Relaxed crystal structures

K2SnP2 (Ibam), relaxed in r2SCAN+rVV10:
{"group": "Ibam", "cell": {"a": 7.075, "b": 13.072, "c": 6.672}, "sites": [["K", "8j", 0.1538, 0.3537, 0], ["Sn", "4a", 0, 0, 0.25], ["P", "8j", 0.1885, 0.1044, 0]]}
